Relaxed structures: Fm-3m Na2Te(111) on P-3m1 Ba5Ta4O15(0001)

4 cells of Na2Te(111) on 3 of Ba5Ta4O15(0001), with [1-10] along [1-100]; the film is strained by −2.0% and −2.0% in the plane and +1.4% along its normal. The learned potential PET-MAD placed the film on the substrate, for up to three pairs of terminations. DFT then relaxed up to 6 Å on each side of the interface, with the rest of the substrate held and the rest of the film rigid, and the same atoms of each slab alone.

The interface (30 Ba, 40 Na, 90 O, 24 Ta and 20 Te atoms), relaxed in r2SCAN+rVV10:
204
Lattice="0 10.0095 0 -8.6685 -5.0047 0 0 0 56" pbc="T T F"
Ba -8.667 -1.664 6.686
Ba -2.888 -1.664 6.686
Ba -5.778 3.341 6.686
O -7.263 -4.183 6.998
O -5.778 -1.631 7.004
O -7.197 0.809 7.002
O -4.373 0.821 6.998
O -1.418 0.809 7.002
O -8.667 3.374 7.004
O -2.888 3.374 7.004
O -4.308 5.813 7.002
O -1.484 5.826 6.998
Ta -5.781 0.002 7.848
Ta -0.002 0.002 7.848
Ta -2.891 5.006 7.848
Ba -5.78 -3.336 9.015
Ba -2.891 1.669 9.015
Ba -0.002 6.674 9.015
O -7.253 -0.853 9.318
O -4.303 -0.851 9.316
O -5.78 1.703 9.318
O -0.001 1.703 9.318
O -7.193 4.154 9.316
O -4.363 4.152 9.318
O -1.414 4.154 9.316
O -2.891 6.708 9.318
O -1.474 9.156 9.318
Ta -2.889 -1.667 10.362
Ta -5.779 3.337 10.362
Ta 0 3.337 10.362
O -7.224 -2.502 11.586
O -4.334 -2.502 11.586
Ba -5.779 0 11.586
O -2.889 0 11.586
Ba 0 0 11.586
O -7.224 2.502 11.586
O -4.334 2.502 11.586
O -1.445 2.502 11.586
O -5.779 5.005 11.586
Ba -2.889 5.005 11.586
O 0 5.005 11.586
O -1.445 7.507 11.586
Ta -5.779 -3.337 12.81
Ta -2.889 1.668 12.81
Ta 0 6.673 12.81
O -7.21 -4.162 13.838
O -5.779 -1.685 13.838
O -7.238 0.842 13.838
O -4.32 0.842 13.838
O -1.459 0.842 13.838
O -2.889 3.32 13.838
O -4.348 5.847 13.838
O -1.431 5.847 13.838
O 0 8.325 13.838
Ba -2.889 -1.668 14.083
Ba -5.779 3.337 14.083
Ba 0 3.337 14.083
Ta -5.779 0 15.287
Ta 0 0 15.287
Ta -2.889 5.005 15.287
O -7.203 -0.822 16.143
O -4.355 -0.822 16.143
O -1.424 -0.822 16.143
O -5.779 1.644 16.143
O 0 1.644 16.143
O -7.245 4.183 16.143
O -4.313 4.183 16.143
O -1.466 4.183 16.143
O -2.889 6.649 16.143
Ba -5.779 -3.337 16.673
Ba -2.889 1.668 16.673
Ba 0 6.673 16.673
Ba -2.889 -1.668 18.282
Ba -5.779 3.337 18.282
Ba 0 3.337 18.282
O -7.245 -4.183 18.811
O -5.779 -1.644 18.811
O -7.203 0.822 18.811
O -4.355 0.822 18.811
O -1.424 0.822 18.811
O -2.889 3.361 18.811
O -4.313 5.827 18.811
O -1.466 5.827 18.811
O 0 8.365 18.811
Ta -5.779 0 19.667
Ta 0 0 19.667
Ta -2.889 5.005 19.667
Ba -5.779 -3.337 20.871
Ba -2.889 1.668 20.871
Ba 0 6.673 20.871
O -7.238 -0.842 21.116
O -4.32 -0.842 21.116
O -1.459 -0.842 21.116
O -5.779 1.684 21.116
O 0 1.685 21.116
O -7.21 4.162 21.116
O -4.348 4.163 21.116
O -1.431 4.162 21.116
O -2.889 6.689 21.116
Ta -2.889 -1.668 22.145
Ta -5.779 3.337 22.145
Ta 0 3.337 22.145
O -7.224 -2.502 23.369
O -4.334 -2.502 23.369
Ba -5.779 0 23.369
O -2.889 0 23.369
Ba 0 0 23.369
O -7.224 2.502 23.369
O -4.334 2.502 23.369
O -1.445 2.502 23.369
O -5.779 5.005 23.369
Ba -2.889 5.005 23.369
O 0 5.005 23.369
O -1.445 7.507 23.369
Ta -5.777 -3.335 24.593
Ta -8.664 1.668 24.599
Ta -2.89 1.667 24.596
O -5.78 -1.694 25.634
O -7.235 0.846 25.622
O -4.317 0.846 25.626
O -8.653 3.318 25.643
O -2.883 3.321 25.594
O -4.348 5.847 25.597
O -1.432 5.849 25.594
O -7.202 -4.15 25.654
O -1.474 0.834 25.652
Ba -8.661 -1.68 25.872
Ba -2.882 -1.659 25.875
Ba -5.787 3.338 25.871
Ta -2.874 5.007 27.038
Ta -5.782 0.014 27.091
Ta -0.001 9.992 27.11
O -7.213 -0.787 27.94
O -4.374 -0.832 27.94
O -5.748 1.647 27.944
O -4.297 4.176 27.867
O -1.45 4.189 27.87
O -2.901 6.649 27.875
O -0.074 1.606 28.006
O -7.23 4.26 28.018
O -1.363 9.122 28.007
Ba -5.747 -3.311 28.367
Ba -2.896 1.678 28.452
Ba -0.022 6.619 28.557
Na -5.587 3.374 29.483
Na -0.078 3.442 29.529
Na -2.997 8.178 29.561
Na -8.523 5.025 30.528
Te -2.638 5.055 31.163
Te -6.828 -2.655 31.523
Te -2.669 0.316 31.567
Te -7.321 2.451 31.605
Na -5.611 0.038 32.401
Na -1.153 2.754 32.623
Na -5.411 4.853 32.585
Na -1.504 7.535 32.626
Na -6.974 -2.484 34.635
Na -2.671 5.049 34.586
Na -2.687 0.085 34.658
Na -7.046 2.528 34.667
Te -5.568 0.043 35.718
Te -1.234 2.545 35.718
Te -5.568 5.047 35.718
Te -1.234 7.55 35.718
Na -8.458 0.044 36.8
Na -4.124 2.546 36.8
Na -8.458 5.049 36.8
Na -4.124 7.551 36.8
Na -5.566 0.043 38.865
Na -1.232 2.545 38.865
Na -5.566 5.047 38.865
Na -1.232 7.55 38.865
Te -8.457 0.043 39.946
Te -4.123 2.545 39.946
Te -8.457 5.048 39.946
Te -4.123 7.55 39.946
Na -7.013 -2.458 41.028
Na -2.679 0.044 41.028
Na -7.013 2.546 41.028
Na -2.679 5.049 41.028
Na -8.455 0.043 43.094
Na -4.121 2.545 43.094
Na -8.455 5.047 43.094
Na -4.121 7.55 43.094
Te -7.013 -2.46 44.174
Te -2.678 0.043 44.174
Te -7.013 2.545 44.174
Te -2.678 5.048 44.174
Na -5.573 0.041 45.26
Na -1.239 2.543 45.26
Na -5.573 5.046 45.26
Na -1.239 7.548 45.26
Na -7.003 -2.455 47.3
Na -2.669 0.048 47.3
Na -7.003 2.55 47.3
Na -2.669 5.053 47.3
Te -5.563 0.045 48.433
Te -1.229 2.547 48.433
Te -5.563 5.049 48.433
Te -1.229 7.552 48.433
Na -8.455 0.046 49.369
Na -4.121 2.548 49.369
Na -8.455 5.051 49.369
Na -4.121 7.553 49.369

The strained slab of Fm-3m Na2Te(111) alone (40 Na and 20 Te atoms), relaxed in r2SCAN+rVV10:
60
Lattice="0 10.0095 0 -8.6685 -5.0047 0 0 0 32" pbc="T T F"
Na -8.404 0.049 6.589
Na -4.074 2.553 6.589
Na -8.409 5.054 6.583
Na -4.072 7.556 6.583
Te -6.958 -2.451 7.512
Te -2.628 0.049 7.513
Te -6.963 2.552 7.515
Te -2.626 5.055 7.516
Na -5.517 0.047 8.641
Na -1.185 2.548 8.635
Na -5.516 5.049 8.639
Na -1.186 7.559 8.642
Na -6.969 -2.456 10.674
Na -2.633 0.048 10.681
Na -6.966 2.55 10.678
Na -2.633 5.052 10.684
Te -5.519 0.048 11.766
Te -1.185 2.551 11.766
Te -5.519 5.053 11.766
Te -1.185 7.555 11.766
Na -8.409 0.049 12.848
Na -4.075 2.552 12.848
Na -8.409 5.054 12.848
Na -4.075 7.556 12.848
Na -5.517 0.048 14.913
Na -1.183 2.55 14.913
Na -5.517 5.053 14.913
Na -1.183 7.555 14.913
Te -8.409 0.048 15.994
Te -4.074 2.551 15.994
Te -8.409 5.053 15.994
Te -4.074 7.555 15.994
Na -6.965 -2.453 17.076
Na -2.63 0.049 17.076
Na -6.965 2.552 17.076
Na -2.63 5.054 17.076
Na -8.407 0.048 19.142
Na -4.072 2.55 19.142
Na -8.407 5.053 19.142
Na -4.072 7.555 19.142
Te -6.964 -2.454 20.222
Te -2.63 0.048 20.222
Te -6.964 2.551 20.222
Te -2.63 5.053 20.222
Na -5.524 0.046 21.308
Na -1.19 2.549 21.308
Na -5.524 5.051 21.308
Na -1.19 7.553 21.308
Na -6.955 -2.449 23.348
Na -2.62 0.053 23.348
Na -6.955 2.556 23.348
Na -2.62 5.058 23.348
Te -5.514 0.05 24.481
Te -1.18 2.553 24.481
Te -5.514 5.055 24.481
Te -1.18 7.557 24.481
Na -8.406 0.051 25.417
Na -4.072 2.554 25.417
Na -8.406 5.056 25.417
Na -4.072 7.558 25.417
